Relaxed surfaces of KNbO3 (P4mm)

Miller indices refer to the conventional cell with roughly a = 4.0 Å, c = 4.1 Å. A slab's termination, or an adsorbate's site, needn't be the most stable one. Unless it was free, the lattice is the bulk crystal's, which may come from another functional.

A (100) slab (12 K, 12 Nb and 36 O atoms), relaxed in r2SCAN+rVV10 with the first 16 atoms held:
60
Lattice="3.9703 0 0 0 8.1411 0 0 0 39.3819" pbc="T T F"
O 0 1.941 17.706
Nb 1.985 2.106 17.706
O 1.985 3.961 17.706
O 0 6.012 17.706
Nb 1.985 6.176 17.706
O 1.985 8.032 17.706
K 0 0.004 19.691
O 1.985 1.941 19.691
K 0 4.074 19.691
O 1.985 6.012 19.691
O 0 1.941 21.676
Nb 1.985 2.106 21.676
O 1.985 3.961 21.676
O 0 6.012 21.676
Nb 1.985 6.176 21.676
O 1.985 8.032 21.676
K 0 0.143 7.636
O 1.985 1.847 7.702
Nb 1.985 2.143 9.446
O 0 5.987 9.476
O 1.985 7.894 9.488
O 1.985 4.04 9.592
O 0 1.91 9.716
Nb 1.985 6.063 9.846
K 0 0.063 11.664
K 0 3.956 11.655
O 1.985 6.046 11.662
O 1.985 1.934 11.763
Nb 1.985 2.103 13.635
O 0 1.937 13.749
O 1.985 3.99 13.687
O 0 5.998 13.651
O 1.985 7.996 13.713
Nb 1.985 6.148 13.799
K 0 0.066 15.71
O 1.985 1.946 15.745
K 0 4 15.706
O 1.985 6.01 15.694
O 1.985 6.017 23.637
O 1.985 1.939 23.688
K 0 4.136 23.671
K 0 8.071 23.676
Nb 1.985 2.078 25.583
O 0 6.008 25.633
O 0 1.927 25.731
O 1.985 3.925 25.669
Nb 1.985 6.174 25.747
O 1.985 8.06 25.695
O 1.985 6.005 27.619
O 1.985 1.976 27.72
K 0 4.133 27.718
K 0 8.027 27.727
Nb 1.985 1.992 29.536
O 0 5.981 29.665
O 1.985 8.111 29.79
O 0 1.916 29.906
O 1.985 3.824 29.893
Nb 1.985 6.213 29.936
K 0 4.213 31.746
O 1.985 5.918 31.68
